Crystal record: TaMnPd6 (P4/mmm)

TaMnPd6 was derived from TaMnNi6 (P4/mmm; itself a constructed crystal) by replacing Ni by Pd.

Structure relaxed by PBEsol in the program VASP. Also run on that structure: the hybrid HSE06 (our DFT code).

Computing times, on virtual CPUs of a shared AMD EPYC server
Method | k-points | One run
PBEsol (VASP) | 8×8×11 | not given
r2SCAN (our DFT code) | 8×8×11 | 54 s on 2 CPUs
HSE06 (our DFT code) | 7×7×9 | 48 s on 16 CPUs
PBEsol+DMFT (w2dynamics) | 10×8×8 | not given
One run is the wall time to compute the 8-atom cell from scratch, at fixed geometry with those k-points, plus any analysis of its bands, orbitals and charges, which differs between methods. DMFT's k-points and times are for primitive cells, which can have fewer atoms, and one run covers its bands and all the iterations of its loop.

In a related crystal, the magnetocrystalline anisotropy (positive for an easy axis) still moved with levels on about a quarter more k-points along each axis than its usual fine mesh. The formation energy's elemental references include antiferromagnetic fcc Mn. The anisotropy is the energy with the spins across an axis, as a mean over such directions, less that with them along it. Here that axis is the crystal's main axis of symmetry. It is the spin-orbit part alone, with no dipolar or shape energy, for a perfectly ordered crystal at 0 K, from the magnetic force theorem on a finer k-mesh than the one listed (in the first method, 12×12×17). In tests on 17 metals, PBEsol gave the measured sign for 16, but came within a factor of two for only 10. HSE06 tends to make a metal's bands too wide and its moments too large, so a GGA is often nearer to measurement. Bulk TaMnPd6 was computed with parallel spins. At its relaxed geometry under PBEsol, one antiparallel start ends within 15 meV per magnetic atom, so the true order is left open.

The crystal is tetragonal (P4/mmm). Its primitive cell in extended XYZ format, in Å:
8
Lattice="5.5012 0 0 0 5.5012 0 0 0 3.8721" pbc="T T T"
Mn 2.751 2.751 0
Pd 0 2.751 0
Pd 2.751 0 0
Pd 1.363 1.363 1.936
Pd 4.138 4.138 1.936
Pd 4.138 1.363 1.936
Pd 1.363 4.138 1.936
Ta 0 0 0

At 0 K, PBEsol in our DFT code finds no imaginary vibration at the zone centre.

Formation energy (eV/atom): PBEsol gives −0.410
Spin moment per atom (μB): PBEsol gives 0.56, HSE06 gives 0.59
Volume per atom (Å³): PBEsol gives 14.65
Magnetocrystalline anisotropy (positive for an easy axis), in meV/atom: PBEsol gives 0.027

It has no band gap in PBEsol. It has none in HSE06 either. Dynamical mean-field theory (PBEsol+DMFT in w2dynamics; U = 6 eV and J = 0.76 eV on Mn d; U = 5.1 eV and J = 0.7 eV on Pd d) describes the paramagnet at 600 K. Such results depend on U and J. The paramagnet is a bad metal, in which d electrons of Mn scatter too strongly to form quasiparticles, so it has no mass enhancement. It has unscreened d moments of up to 4.1 μB.